Relaxed structures: Pm-3m VRh3(110) on P63mc AlN(11-20)

4 cells of VRh3(110) on 3 of AlN(11-20), with [1-10] along [1-100]; the film is strained by +0.8% and −1.1% in the plane and +0.4% along its normal. The learned potential PET-MAD placed the film on the substrate, for up to three pairs of terminations. DFT then relaxed up to 6 Å on each side of the interface, with the rest of the substrate held and the rest of the film rigid, and the same atoms of each slab alone.

The interface (72 Al, 72 N, 60 Rh and 20 V atoms), relaxed in r2SCAN+rVV10:
224
Lattice="0 5.3721 0 -14.9154 0 0 0 0 44.8" pbc="T T F"
N -11.808 0.896 6.774
N -6.837 0.896 6.774
N -1.865 0.896 6.774
N -14.293 4.478 6.775
N -9.321 4.478 6.775
N -4.349 4.478 6.775
Al -10.046 0.734 6.945
Al -5.074 0.734 6.945
Al -0.102 0.734 6.945
Al -12.53 4.64 6.942
Al -7.559 4.64 6.942
Al -2.587 4.64 6.942
N -14.324 1.79 8.295
Al -12.428 1.804 8.257
N -9.353 1.79 8.295
Al -7.456 1.804 8.257
N -4.381 1.79 8.295
Al -2.484 1.804 8.257
N -11.838 3.582 8.293
Al -9.943 3.568 8.256
N -6.867 3.582 8.293
Al -4.971 3.568 8.256
N -1.895 3.582 8.293
Al 0.001 3.568 8.256
N -14.338 4.468 9.85
N -9.366 4.468 9.85
N -4.395 4.468 9.85
N -11.853 0.905 9.85
Al -9.953 0.891 9.869
N -6.881 0.905 9.85
Al -4.981 0.891 9.869
N -1.909 0.905 9.85
Al -0.009 0.891 9.869
Al -12.438 4.482 9.868
Al -7.466 4.482 9.868
Al -2.494 4.482 9.868
N -14.333 1.79 11.403
Al -12.438 1.794 11.405
N -9.361 1.79 11.403
Al -7.466 1.794 11.405
N -4.39 1.79 11.403
Al -2.494 1.794 11.405
N -11.848 3.582 11.402
Al -9.952 3.579 11.404
N -6.876 3.582 11.402
Al -4.98 3.579 11.404
N -1.904 3.582 11.402
Al -0.009 3.579 11.404
N -11.849 0.895 12.951
Al -9.952 0.895 12.951
N -6.878 0.895 12.951
Al -4.98 0.895 12.951
N -1.906 0.895 12.951
Al -0.008 0.895 12.951
N -14.335 4.477 12.951
Al -12.438 4.477 12.951
N -9.364 4.477 12.951
Al -7.466 4.477 12.951
N -4.392 4.477 12.951
Al -2.494 4.477 12.951
N -14.335 1.791 14.502
Al -12.438 1.791 14.502
N -9.364 1.791 14.502
Al -7.466 1.791 14.502
N -4.392 1.791 14.502
Al -2.494 1.791 14.502
N -11.849 3.581 14.502
Al -9.952 3.581 14.502
N -6.878 3.581 14.502
Al -4.98 3.581 14.502
N -1.906 3.581 14.502
Al -0.008 3.581 14.502
N -11.849 0.895 16.053
Al -9.952 0.895 16.053
N -6.878 0.895 16.053
Al -4.98 0.895 16.053
N -1.906 0.895 16.053
Al -0.008 0.895 16.053
N -14.335 4.477 16.053
Al -12.438 4.477 16.053
N -9.364 4.477 16.053
Al -7.466 4.477 16.053
N -4.392 4.477 16.053
Al -2.494 4.477 16.053
N -14.335 1.791 17.604
Al -12.438 1.791 17.604
N -9.364 1.791 17.604
Al -7.466 1.791 17.604
N -4.392 1.791 17.604
Al -2.494 1.791 17.604
N -11.849 3.581 17.604
Al -9.952 3.581 17.604
N -6.878 3.581 17.604
Al -4.98 3.581 17.604
N -1.906 3.581 17.604
Al -0.008 3.581 17.604
N -1.911 0.891 19.148
Al -0.009 0.886 19.142
Al -2.496 4.475 19.146
N -11.847 0.893 19.156
Al -9.952 0.892 19.154
N -6.875 0.899 19.16
Al -4.979 0.89 19.166
N -14.332 4.471 19.151
Al -12.434 4.473 19.167
N -9.365 4.472 19.159
Al -7.469 4.479 19.154
N -4.394 4.467 19.165
N -14.332 1.777 20.676
Al -12.439 1.784 20.713
N -9.356 1.785 20.697
Al -7.465 1.802 20.711
N -4.393 1.77 20.741
Al -2.494 1.791 20.698
N -11.85 3.577 20.727
Al -9.954 3.573 20.718
N -6.875 3.591 20.704
Al -4.984 3.564 20.718
N -1.899 3.573 20.677
Al 0 3.562 20.698
N -1.898 0.884 22.229
Al -0.004 0.876 22.222
N -14.331 4.463 22.245
Al -2.478 4.468 22.221
Al -4.974 0.849 22.296
N -11.834 0.876 22.258
Al -9.951 0.889 22.25
N -6.857 0.912 22.276
N -4.367 4.44 22.275
Al -12.442 4.47 22.303
N -9.351 4.475 22.261
Al -7.472 4.496 22.253
N -14.276 1.83 23.665
N -9.35 1.86 23.732
N -1.887 3.51 23.71
N -6.795 3.572 23.735
Al -2.418 1.739 23.834
Al -12.413 1.791 23.804
Al -7.489 1.844 23.833
N -11.837 3.55 23.822
Al -4.914 3.543 23.846
Al 0.001 3.572 23.825
N -4.357 1.712 23.9
Al -9.974 3.615 23.858
Rh -2.488 4.97 25.083
Rh -6.723 5.165 25.07
Rh -14.291 0.358 25.15
Rh -10.095 0.466 25.154
V -4.589 1.127 25.695
Rh -12.109 3.938 25.932
Rh -8.415 3.59 26.332
Rh -4.639 3.914 26.306
Rh -0.854 3.574 26.44
V -12.118 0.912 26.494
V -8.289 1.133 26.517
V -1.035 1.111 26.511
Rh -10.351 2.313 27.538
Rh -13.848 2.3 27.57
Rh -2.942 2.347 27.574
Rh -6.376 2.355 27.59
Rh -13.903 4.929 27.684
Rh -10.276 4.938 27.661
Rh -6.531 5.025 27.658
Rh -2.777 5.031 27.671
V -12.098 3.677 28.945
V -8.317 3.656 28.899
Rh -12.095 0.954 29.033
Rh -8.396 1.026 28.958
Rh -4.656 0.955 29.018
Rh -0.908 1.029 28.955
V -0.972 3.646 28.957
V -4.653 3.714 29.04
Rh -13.96 2.336 30.303
Rh -10.242 2.336 30.303
Rh -6.515 2.333 30.301
Rh -2.79 2.332 30.302
Rh -13.994 5.03 30.318
Rh -10.213 5.028 30.317
Rh -6.545 5.015 30.305
Rh -2.758 5.018 30.309
V -12.105 0.995 31.638
V -8.377 0.995 31.638
V -4.648 0.995 31.638
V -0.919 0.995 31.638
Rh -12.105 3.681 31.638
Rh -8.377 3.681 31.638
Rh -4.648 3.681 31.638
Rh -0.919 3.681 31.638
Rh -13.971 5.026 32.948
Rh -10.242 5.026 32.948
Rh -6.513 5.026 32.948
Rh -2.784 5.026 32.948
Rh -13.971 2.339 32.962
Rh -10.242 2.339 32.962
Rh -6.513 2.339 32.962
Rh -2.784 2.339 32.962
Rh -12.106 1 34.272
Rh -8.378 1 34.272
Rh -4.649 1 34.272
Rh -0.92 1 34.272
V -12.103 3.672 34.339
V -8.375 3.672 34.339
V -4.646 3.672 34.339
V -0.917 3.672 34.339
Rh -13.972 2.351 35.649
Rh -10.243 2.351 35.649
Rh -6.514 2.351 35.649
Rh -2.785 2.351 35.649
Rh -13.972 4.988 35.583
Rh -10.243 4.988 35.583
Rh -6.514 4.988 35.583
Rh -2.785 4.988 35.583
V -12.103 1.05 36.833
V -8.374 1.05 36.833
V -4.645 1.05 36.833
V -0.916 1.05 36.833
Rh -12.106 3.714 36.932
Rh -8.377 3.714 36.932
Rh -4.648 3.714 36.932
Rh -0.919 3.714 36.932
Rh -13.963 0.295 38.072
Rh -10.234 0.295 38.072
Rh -6.506 0.295 38.072
Rh -2.777 0.295 38.072

The strained slab of Pm-3m VRh3(110) alone (60 Rh and 20 V atoms), relaxed in r2SCAN+rVV10:
80
Lattice="0 5.3721 0 -14.9154 0 0 0 0 26.88" pbc="T T F"
Rh -13.961 0.05 6.977
Rh -6.504 0.051 6.977
Rh -10.234 1.273 7.089
Rh -2.775 1.274 7.089
Rh -12.125 3.552 8.163
Rh -8.347 3.554 8.164
Rh -4.667 3.552 8.163
Rh -0.89 3.555 8.164
V -12.24 1.004 8.268
V -8.232 1.001 8.269
V -4.781 1.002 8.269
V -0.774 1 8.269
Rh -10.236 5.009 9.344
Rh -2.779 5.009 9.343
Rh -13.965 2.265 9.508
Rh -10.236 2.347 9.517
Rh -6.507 2.265 9.507
Rh -2.778 2.347 9.517
Rh -13.965 4.89 9.514
Rh -6.507 4.89 9.514
Rh -12.087 0.92 10.808
Rh -8.384 0.92 10.808
Rh -4.63 0.92 10.809
Rh -0.927 0.92 10.808
V -12.055 3.621 10.755
V -8.416 3.622 10.755
V -4.598 3.621 10.755
V -0.958 3.622 10.755
Rh -10.236 4.939 12.106
Rh -2.778 4.939 12.106
Rh -13.965 2.268 12.153
Rh -10.236 2.26 12.153
Rh -6.507 2.268 12.153
Rh -2.778 2.26 12.153
Rh -13.965 4.97 12.159
Rh -6.507 4.97 12.159
V -12.1 0.921 13.468
V -8.371 0.921 13.468
V -4.642 0.921 13.468
V -0.913 0.921 13.468
Rh -12.1 3.607 13.468
Rh -8.371 3.607 13.468
Rh -4.642 3.607 13.468
Rh -0.913 3.607 13.468
Rh -13.966 2.264 14.792
Rh -10.237 2.264 14.792
Rh -6.508 2.264 14.792
Rh -2.779 2.264 14.792
Rh -13.966 4.952 14.778
Rh -10.237 4.952 14.778
Rh -6.508 4.952 14.778
Rh -2.779 4.952 14.778
Rh -12.101 0.925 16.102
Rh -8.372 0.925 16.102
Rh -4.643 0.925 16.102
Rh -0.915 0.925 16.102
V -12.098 3.597 16.169
V -8.369 3.597 16.169
V -4.64 3.597 16.169
V -0.912 3.597 16.169
Rh -13.966 4.913 17.413
Rh -10.237 4.913 17.413
Rh -6.509 4.913 17.413
Rh -2.78 4.913 17.413
Rh -13.966 2.277 17.48
Rh -10.237 2.277 17.48
Rh -6.508 2.277 17.48
Rh -2.78 2.277 17.48
V -12.098 0.976 18.664
V -8.369 0.976 18.664
V -4.64 0.976 18.664
V -0.911 0.976 18.664
Rh -12.1 3.64 18.763
Rh -8.371 3.64 18.763
Rh -4.643 3.64 18.763
Rh -0.914 3.64 18.763
Rh -13.958 0.221 19.902
Rh -10.229 0.221 19.902
Rh -6.5 0.221 19.902
Rh -2.771 0.221 19.902

The interface (72 Al, 72 N, 60 Rh and 20 V atoms), relaxed in r2SCAN+rVV10:
224
Lattice="0 5.3721 0 -14.9154 0 0 0 0 44.8" pbc="T T F"
N -11.808 0.896 7.133
N -6.837 0.896 7.133
N -1.865 0.896 7.133
N -14.293 4.478 7.134
N -9.321 4.478 7.134
N -4.349 4.478 7.134
Al -10.046 0.734 7.304
Al -5.074 0.734 7.304
Al -0.102 0.734 7.304
Al -12.53 4.64 7.301
Al -7.559 4.64 7.301
Al -2.587 4.64 7.301
Al -12.428 1.804 8.616
Al -7.456 1.804 8.616
Al -2.484 1.804 8.616
Al -9.943 3.568 8.615
Al -4.971 3.568 8.615
Al 0.001 3.568 8.615
N -14.324 1.79 8.653
N -9.353 1.79 8.653
N -4.381 1.79 8.653
N -11.838 3.582 8.652
N -6.867 3.582 8.652
N -1.895 3.582 8.652
N -11.853 0.905 10.209
Al -9.953 0.891 10.228
N -6.881 0.905 10.209
Al -4.981 0.891 10.228
N -1.909 0.905 10.209
Al -0.009 0.891 10.228
N -14.338 4.468 10.208
Al -12.438 4.482 10.227
N -9.366 4.468 10.208
Al -7.466 4.482 10.227
N -4.395 4.468 10.208
Al -2.494 4.482 10.227
N -14.333 1.79 11.761
Al -12.438 1.794 11.763
N -9.361 1.79 11.761
Al -7.466 1.794 11.763
N -4.39 1.79 11.761
Al -2.494 1.794 11.763
N -11.848 3.582 11.761
Al -9.952 3.579 11.763
N -6.876 3.582 11.761
Al -4.98 3.579 11.763
N -1.904 3.582 11.761
Al -0.009 3.579 11.763
N -11.849 0.895 13.31
Al -9.952 0.895 13.31
N -6.878 0.895 13.31
Al -4.98 0.895 13.31
N -1.906 0.895 13.31
Al -0.008 0.895 13.31
N -14.335 4.477 13.31
Al -12.438 4.477 13.31
N -9.364 4.477 13.31
Al -7.466 4.477 13.31
N -4.392 4.477 13.31
Al -2.494 4.477 13.31
N -14.335 1.791 14.861
Al -12.438 1.791 14.861
N -9.364 1.791 14.861
Al -7.466 1.791 14.861
N -4.392 1.791 14.861
Al -2.494 1.791 14.861
N -11.849 3.581 14.861
Al -9.952 3.581 14.861
N -6.878 3.581 14.861
Al -4.98 3.581 14.861
N -1.906 3.581 14.861
Al -0.008 3.581 14.861
N -11.849 0.895 16.411
Al -9.952 0.895 16.411
N -6.878 0.895 16.411
Al -4.98 0.895 16.411
N -1.906 0.895 16.411
Al -0.008 0.895 16.411
N -14.335 4.477 16.411
Al -12.438 4.477 16.411
N -9.364 4.477 16.411
Al -7.466 4.477 16.411
N -4.392 4.477 16.411
Al -2.494 4.477 16.411
N -14.335 1.791 17.962
Al -12.438 1.791 17.962
N -9.364 1.791 17.962
Al -7.466 1.791 17.962
N -4.392 1.791 17.962
Al -2.494 1.791 17.962
N -11.849 3.581 17.962
Al -9.952 3.581 17.962
N -6.878 3.581 17.962
Al -4.98 3.581 17.962
N -1.906 3.581 17.962
Al -0.008 3.581 17.962
N -11.849 0.885 19.51
Al -9.954 0.891 19.528
N -6.884 0.899 19.515
Al -4.987 0.909 19.523
N -1.915 0.904 19.515
Al -0.014 0.892 19.5
N -14.334 4.477 19.509
Al -12.436 4.466 19.523
N -9.376 4.465 19.535
Al -7.481 4.479 19.512
N -4.399 4.492 19.502
Al -2.499 4.487 19.503
N -14.347 1.792 21.032
Al -5.014 3.613 21.042
N -1.9 3.602 21.049
Al -12.451 1.766 21.055
N -9.368 1.765 21.094
Al -7.472 1.794 21.066
N -4.401 1.835 21.073
Al -2.511 1.825 21.053
N -11.855 3.553 21.083
Al -9.961 3.56 21.103
N -6.91 3.595 21.076
Al 0 3.583 21.064
N -4.392 4.533 22.549
N -11.852 0.849 22.601
N -6.809 0.881 22.59
N -1.962 0.92 22.607
Al -0.066 0.908 22.569
Al -12.424 4.438 22.648
N -14.307 4.515 22.587
Al -7.531 4.503 22.623
Al -2.512 4.502 22.573
Al -9.963 0.889 22.693
Al -4.923 0.965 22.666
N -9.42 4.459 22.69
N -14.43 1.912 24.008
Al -12.604 1.672 24.078
N -9.253 1.803 24.138
Al -7.415 1.791 24.067
N -6.924 3.585 24.125
N -1.834 3.59 24.085
Al -5.066 3.796 24.107
N -11.882 3.448 24.227
Al -14.827 3.705 24.203
Al -2.386 1.807 24.265
N -4.354 1.958 24.276
Al -9.957 3.521 24.296
Rh -0.083 0.594 25.548
V -2.027 4.795 25.469
Rh -4.288 0.1 25.766
V -7.673 3.931 25.896
Rh -12.042 0.25 25.974
Rh -8.343 0.671 25.963
V -11.971 3.112 26.145
V -4.351 2.572 26.198
Rh -10.058 4.215 27.07
Rh -6.208 1.529 27.228
Rh -2.445 1.491 27.239
Rh -10.267 1.588 27.31
Rh -6.024 4.237 27.31
Rh -13.844 4.303 27.306
Rh -13.688 1.644 27.428
Rh -2.571 4.107 27.441
Rh -8.151 2.901 28.48
V -8.175 0.224 28.647
V -11.934 0.272 28.562
V -4.347 0.332 28.626
V -0.68 0.204 28.718
Rh -0.686 2.911 28.708
Rh -4.422 2.842 28.767
Rh -11.886 3.012 28.752
Rh -9.957 4.292 29.94
Rh -13.726 1.589 30.022
Rh -9.996 1.612 29.962
Rh -6.336 1.575 29.964
Rh -2.53 1.558 29.995
Rh -13.773 4.285 30.016
Rh -6.298 4.269 29.965
Rh -2.563 4.259 30.051
Rh -11.877 0.245 31.316
Rh -8.148 0.245 31.316
Rh -4.419 0.245 31.316
Rh -0.69 0.245 31.316
V -11.877 2.931 31.316
V -8.148 2.931 31.316
V -4.419 2.931 31.316
V -0.69 2.931 31.316
Rh -13.741 1.588 32.654
Rh -10.012 1.588 32.654
Rh -6.283 1.588 32.654
Rh -2.554 1.588 32.654
Rh -13.741 4.274 32.654
Rh -10.012 4.274 32.654
Rh -6.283 4.274 32.654
Rh -2.554 4.274 32.654
V -11.874 0.247 34.009
V -8.145 0.247 34.009
V -4.416 0.247 34.009
V -0.687 0.247 34.009
Rh -11.876 2.931 33.954
Rh -8.147 2.931 33.954
Rh -4.418 2.931 33.954
Rh -0.689 2.931 33.954
Rh -13.742 1.581 35.289
Rh -10.014 1.581 35.289
Rh -6.285 1.581 35.289
Rh -2.556 1.581 35.289
Rh -13.741 4.28 35.291
Rh -10.012 4.28 35.291
Rh -6.283 4.28 35.291
Rh -2.554 4.28 35.291
Rh -11.876 0.246 36.594
Rh -8.147 0.246 36.594
Rh -4.418 0.246 36.594
Rh -0.69 0.246 36.594
V -11.873 2.933 36.716
V -8.144 2.933 36.716
V -4.415 2.933 36.716
V -0.686 2.933 36.716
Rh -13.738 1.635 37.878
Rh -10.009 1.635 37.878
Rh -6.28 1.635 37.878
Rh -2.551 1.635 37.878
Rh -13.74 4.223 37.878
Rh -10.012 4.223 37.878
Rh -6.283 4.223 37.878
Rh -2.554 4.223 37.878

The strained slab of Pm-3m VRh3(110) alone (60 Rh and 20 V atoms), relaxed in r2SCAN+rVV10:
80
Lattice="0 5.3721 0 -14.9154 0 0 0 0 25.6" pbc="T T F"
Rh -12.021 0.182 6.881
Rh -8.292 0.182 6.881
Rh -4.564 0.182 6.881
Rh -0.835 0.182 6.881
V -12.021 2.869 7.061
V -8.292 2.869 7.061
V -4.563 2.869 7.061
V -0.834 2.869 7.061
Rh -13.886 1.537 8.034
Rh -10.157 1.537 8.034
Rh -6.428 1.537 8.034
Rh -2.699 1.537 8.034
Rh -13.886 4.2 8.034
Rh -10.157 4.2 8.034
Rh -6.428 4.2 8.034
Rh -2.699 4.2 8.034
Rh -12.021 2.868 9.441
Rh -8.292 2.868 9.441
Rh -4.563 2.868 9.441
Rh -0.835 2.868 9.441
V -12.02 0.184 9.458
V -8.291 0.184 9.458
V -4.562 0.184 9.458
V -0.834 0.184 9.458
Rh -13.886 1.527 10.8
Rh -10.157 1.527 10.8
Rh -6.428 1.527 10.8
Rh -2.699 1.527 10.8
Rh -13.886 4.21 10.801
Rh -10.157 4.21 10.801
Rh -6.428 4.21 10.801
Rh -2.699 4.21 10.801
Rh -12.021 0.183 12.136
Rh -8.292 0.183 12.136
Rh -4.563 0.183 12.136
Rh -0.834 0.183 12.136
V -12.021 2.869 12.136
V -8.292 2.869 12.136
V -4.563 2.869 12.136
V -0.834 2.869 12.136
Rh -13.885 1.526 13.474
Rh -10.156 1.526 13.474
Rh -6.428 1.526 13.474
Rh -2.699 1.526 13.474
Rh -13.885 4.212 13.474
Rh -10.156 4.212 13.474
Rh -6.428 4.212 13.474
Rh -2.699 4.212 13.474
V -12.018 0.185 14.829
V -8.289 0.185 14.829
V -4.56 0.185 14.829
V -0.831 0.185 14.829
Rh -12.02 2.869 14.774
Rh -8.291 2.869 14.774
Rh -4.563 2.869 14.774
Rh -0.834 2.869 14.774
Rh -13.887 1.519 16.109
Rh -10.158 1.519 16.109
Rh -6.429 1.519 16.109
Rh -2.7 1.519 16.109
Rh -13.885 4.218 16.111
Rh -10.156 4.218 16.111
Rh -6.427 4.218 16.111
Rh -2.698 4.218 16.111
Rh -12.021 0.184 17.415
Rh -8.292 0.184 17.415
Rh -4.563 0.184 17.415
Rh -0.834 0.184 17.415
V -12.017 2.871 17.536
V -8.288 2.871 17.536
V -4.56 2.871 17.536
V -0.831 2.871 17.536
Rh -13.882 1.573 18.698
Rh -10.153 1.573 18.698
Rh -6.425 1.573 18.698
Rh -2.696 1.573 18.698
Rh -13.885 4.161 18.698
Rh -10.156 4.161 18.698
Rh -6.427 4.161 18.698
Rh -2.698 4.161 18.698

The interface (72 Al, 72 N, 60 Rh and 20 V atoms), relaxed in r2SCAN+rVV10:
224
Lattice="0 5.3721 0 -14.9154 0 0 0 0 44.8" pbc="T T F"
N -11.808 0.896 6.987
N -6.837 0.896 6.987
N -1.865 0.896 6.987
N -14.293 4.478 6.988
N -9.321 4.478 6.988
N -4.349 4.478 6.988
Al -10.046 0.734 7.159
Al -5.074 0.734 7.159
Al -0.102 0.734 7.159
Al -12.53 4.64 7.155
Al -7.559 4.64 7.155
Al -2.587 4.64 7.155
N -14.324 1.79 8.508
Al -12.428 1.804 8.471
N -9.353 1.79 8.508
Al -7.456 1.804 8.471
N -4.381 1.79 8.508
Al -2.484 1.804 8.471
N -11.838 3.582 8.506
Al -9.943 3.568 8.47
N -6.867 3.582 8.506
Al -4.971 3.568 8.47
N -1.895 3.582 8.506
Al 0.001 3.568 8.47
N -11.853 0.905 10.063
Al -9.953 0.891 10.082
N -6.881 0.905 10.063
Al -4.981 0.891 10.082
N -1.909 0.905 10.063
Al -0.009 0.891 10.082
N -14.338 4.468 10.063
Al -12.438 4.482 10.082
N -9.366 4.468 10.063
Al -7.466 4.482 10.082
N -4.395 4.468 10.063
Al -2.494 4.482 10.082
N -14.333 1.79 11.616
Al -12.438 1.794 11.618
N -9.361 1.79 11.616
Al -7.466 1.794 11.618
N -4.39 1.79 11.616
Al -2.494 1.794 11.618
N -11.848 3.582 11.615
Al -9.952 3.579 11.617
N -6.876 3.582 11.615
Al -4.98 3.579 11.617
N -1.904 3.582 11.615
Al -0.009 3.579 11.617
N -11.849 0.895 13.164
Al -9.952 0.895 13.164
N -6.878 0.895 13.164
Al -4.98 0.895 13.164
N -1.906 0.895 13.164
Al -0.008 0.895 13.164
N -14.335 4.477 13.164
Al -12.438 4.477 13.164
N -9.364 4.477 13.164
Al -7.466 4.477 13.164
N -4.392 4.477 13.164
Al -2.494 4.477 13.164
N -14.335 1.791 14.715
Al -12.438 1.791 14.715
N -9.364 1.791 14.715
Al -7.466 1.791 14.715
N -4.392 1.791 14.715
Al -2.494 1.791 14.715
N -11.849 3.581 14.715
Al -9.952 3.581 14.715
N -6.878 3.581 14.715
Al -4.98 3.581 14.715
N -1.906 3.581 14.715
Al -0.008 3.581 14.715
N -11.849 0.895 16.266
Al -9.952 0.895 16.266
N -6.878 0.895 16.266
Al -4.98 0.895 16.266
N -1.906 0.895 16.266
Al -0.008 0.895 16.266
N -14.335 4.477 16.266
Al -12.438 4.477 16.266
N -9.364 4.477 16.266
Al -7.466 4.477 16.266
N -4.392 4.477 16.266
Al -2.494 4.477 16.266
N -14.335 1.791 17.817
Al -12.438 1.791 17.817
N -9.364 1.791 17.817
Al -7.466 1.791 17.817
N -4.392 1.791 17.817
Al -2.494 1.791 17.817
N -11.849 3.581 17.817
Al -9.952 3.581 17.817
N -6.878 3.581 17.817
Al -4.98 3.581 17.817
N -1.906 3.581 17.817
Al -0.008 3.581 17.817
N -11.849 0.894 19.362
Al -9.95 0.892 19.363
N -6.878 0.898 19.374
Al -4.982 0.895 19.369
N -1.905 0.897 19.366
Al -0.007 0.895 19.378
N -14.335 4.474 19.375
Al -12.44 4.476 19.37
N -9.363 4.475 19.366
Al -7.465 4.477 19.378
N -4.391 4.477 19.362
Al -2.493 4.479 19.364
N -14.335 1.782 20.937
Al -12.44 1.794 20.906
N -9.36 1.787 20.905
Al -7.466 1.796 20.933
N -4.396 1.787 20.923
Al -2.496 1.799 20.911
N -11.854 3.585 20.923
Al -9.954 3.573 20.911
N -6.877 3.59 20.937
Al -4.982 3.577 20.906
N -1.902 3.584 20.905
Al -0.009 3.575 20.933
N -11.809 0.878 22.436
N -4.351 4.493 22.435
Al -9.927 0.869 22.453
N -6.89 0.894 22.494
Al -5.006 0.879 22.482
N -1.895 0.903 22.459
Al -0.007 0.888 22.519
N -14.348 4.478 22.494
Al -12.464 4.492 22.483
N -9.353 4.468 22.459
Al -7.466 4.483 22.519
Al -2.469 4.502 22.453
Al -12.392 1.842 23.887
N -9.317 1.836 23.911
Al -4.934 3.528 23.886
N -1.859 3.535 23.912
N -14.241 1.798 23.992
N -4.416 1.778 23.987
Al -2.559 1.807 23.954
N -11.874 3.593 23.987
Al -10.016 3.565 23.955
N -6.783 3.573 23.991
Al -7.447 1.826 24.055
Al -14.904 3.545 24.055
Rh -9.545 1.42 25.907
Rh -5.569 1.374 25.866
Rh -2.088 3.944 25.91
Rh -13.027 3.987 25.866
Rh -13.529 1.273 25.968
Rh -6.069 4.088 25.97
Rh -2.068 1.079 26.177
Rh -9.526 4.285 26.18
V -7.582 0.183 27.138
V -0.127 5.178 27.141
V -11.502 0.082 27.16
V -4.041 5.278 27.162
Rh -11.382 2.631 27.335
Rh -7.715 2.659 27.342
Rh -3.924 2.727 27.335
Rh -0.257 2.701 27.342
Rh -13.287 1.333 28.604
Rh -9.55 1.261 28.614
Rh -5.808 1.333 28.575
Rh -13.266 4.025 28.575
Rh -5.829 4.025 28.605
Rh -2.092 4.095 28.616
Rh -2.099 1.442 28.725
Rh -9.557 3.915 28.726
Rh -3.966 0.007 29.949
Rh -0.221 0.003 29.949
V -11.404 2.628 29.883
V -7.694 2.643 29.896
V -3.947 2.729 29.883
V -0.236 2.716 29.896
Rh -11.423 5.351 29.949
Rh -7.679 5.354 29.949
Rh -13.279 1.336 31.277
Rh -9.55 1.336 31.277
Rh -5.822 1.336 31.277
Rh -2.093 1.336 31.277
Rh -13.279 4.022 31.277
Rh -9.55 4.022 31.277
Rh -5.822 4.022 31.277
Rh -2.093 4.022 31.277
Rh -11.415 2.679 32.615
Rh -7.686 2.679 32.615
Rh -3.957 2.679 32.615
Rh -0.228 2.679 32.615
V -11.415 5.365 32.615
V -7.686 5.365 32.615
V -3.957 5.365 32.615
V -0.228 5.365 32.615
Rh -13.28 1.339 33.947
Rh -9.551 1.339 33.947
Rh -5.822 1.339 33.947
Rh -2.093 1.339 33.947
Rh -13.28 4.017 33.949
Rh -9.551 4.017 33.949
Rh -5.822 4.017 33.949
Rh -2.093 4.017 33.949
V -11.415 2.681 35.288
V -7.686 2.681 35.288
V -3.957 2.681 35.288
V -0.228 2.681 35.288
Rh -11.415 5.364 35.276
Rh -7.686 5.364 35.276
Rh -3.958 5.364 35.276
Rh -0.229 5.364 35.276
Rh -13.28 1.318 36.674
Rh -9.551 1.318 36.674
Rh -5.822 1.318 36.674
Rh -2.094 1.318 36.674
Rh -13.279 4.036 36.676
Rh -9.55 4.036 36.676
Rh -5.821 4.036 36.676
Rh -2.092 4.036 36.676
V -11.415 5.364 37.697
V -7.686 5.364 37.697
V -3.957 5.364 37.697
V -0.228 5.364 37.697
Rh -11.415 2.674 37.849
Rh -7.686 2.674 37.849
Rh -3.957 2.674 37.849
Rh -0.229 2.674 37.849

The strained slab of Pm-3m VRh3(110) alone (60 Rh and 20 V atoms), relaxed in r2SCAN+rVV10:
80
Lattice="0 5.3721 0 -14.9154 0 0 0 0 25.6" pbc="T T F"
Rh -13.286 1.278 6.893
Rh -9.558 1.278 6.893
Rh -5.829 1.278 6.893
Rh -2.1 1.278 6.893
Rh -13.286 4.074 6.894
Rh -9.557 4.074 6.894
Rh -5.828 4.074 6.894
Rh -2.1 4.074 6.894
V -11.421 5.362 8.066
V -7.692 5.362 8.066
V -3.964 5.362 8.066
V -0.235 5.362 8.066
Rh -11.422 2.676 8.193
Rh -7.693 2.676 8.193
Rh -3.964 2.676 8.193
Rh -0.236 2.676 8.193
Rh -13.287 1.335 9.485
Rh -9.558 1.335 9.485
Rh -5.829 1.335 9.485
Rh -2.1 1.335 9.485
Rh -13.287 4.017 9.485
Rh -9.558 4.017 9.485
Rh -5.829 4.017 9.485
Rh -2.1 4.017 9.485
V -11.421 2.676 10.779
V -7.693 2.676 10.779
V -3.964 2.676 10.779
V -0.235 2.676 10.779
Rh -11.422 5.362 10.812
Rh -7.693 5.362 10.812
Rh -3.964 5.362 10.812
Rh -0.236 5.362 10.812
Rh -13.287 1.333 12.126
Rh -9.558 1.333 12.126
Rh -5.829 1.333 12.126
Rh -2.1 1.333 12.126
Rh -13.287 4.019 12.126
Rh -9.558 4.019 12.126
Rh -5.829 4.019 12.126
Rh -2.1 4.019 12.126
Rh -11.422 2.676 13.464
Rh -7.693 2.676 13.464
Rh -3.965 2.676 13.464
Rh -0.236 2.676 13.464
V -11.422 5.362 13.464
V -7.693 5.362 13.464
V -3.965 5.362 13.464
V -0.236 5.362 13.464
Rh -13.287 1.336 14.796
Rh -9.559 1.336 14.796
Rh -5.83 1.336 14.796
Rh -2.101 1.336 14.796
Rh -13.287 4.014 14.798
Rh -9.558 4.014 14.798
Rh -5.829 4.014 14.798
Rh -2.101 4.014 14.798
V -11.422 2.678 16.136
V -7.693 2.678 16.136
V -3.965 2.678 16.136
V -0.236 2.678 16.136
Rh -11.423 5.361 16.125
Rh -7.694 5.361 16.125
Rh -3.965 5.361 16.125
Rh -0.236 5.361 16.125
Rh -13.287 1.315 17.523
Rh -9.559 1.315 17.523
Rh -5.83 1.315 17.523
Rh -2.101 1.315 17.523
Rh -13.286 4.034 17.525
Rh -9.557 4.034 17.525
Rh -5.828 4.034 17.525
Rh -2.099 4.034 17.525
V -11.422 5.362 18.546
V -7.694 5.362 18.546
V -3.965 5.362 18.546
V -0.236 5.362 18.546
Rh -11.423 2.671 18.698
Rh -7.694 2.671 18.698
Rh -3.965 2.671 18.698
Rh -0.236 2.671 18.698
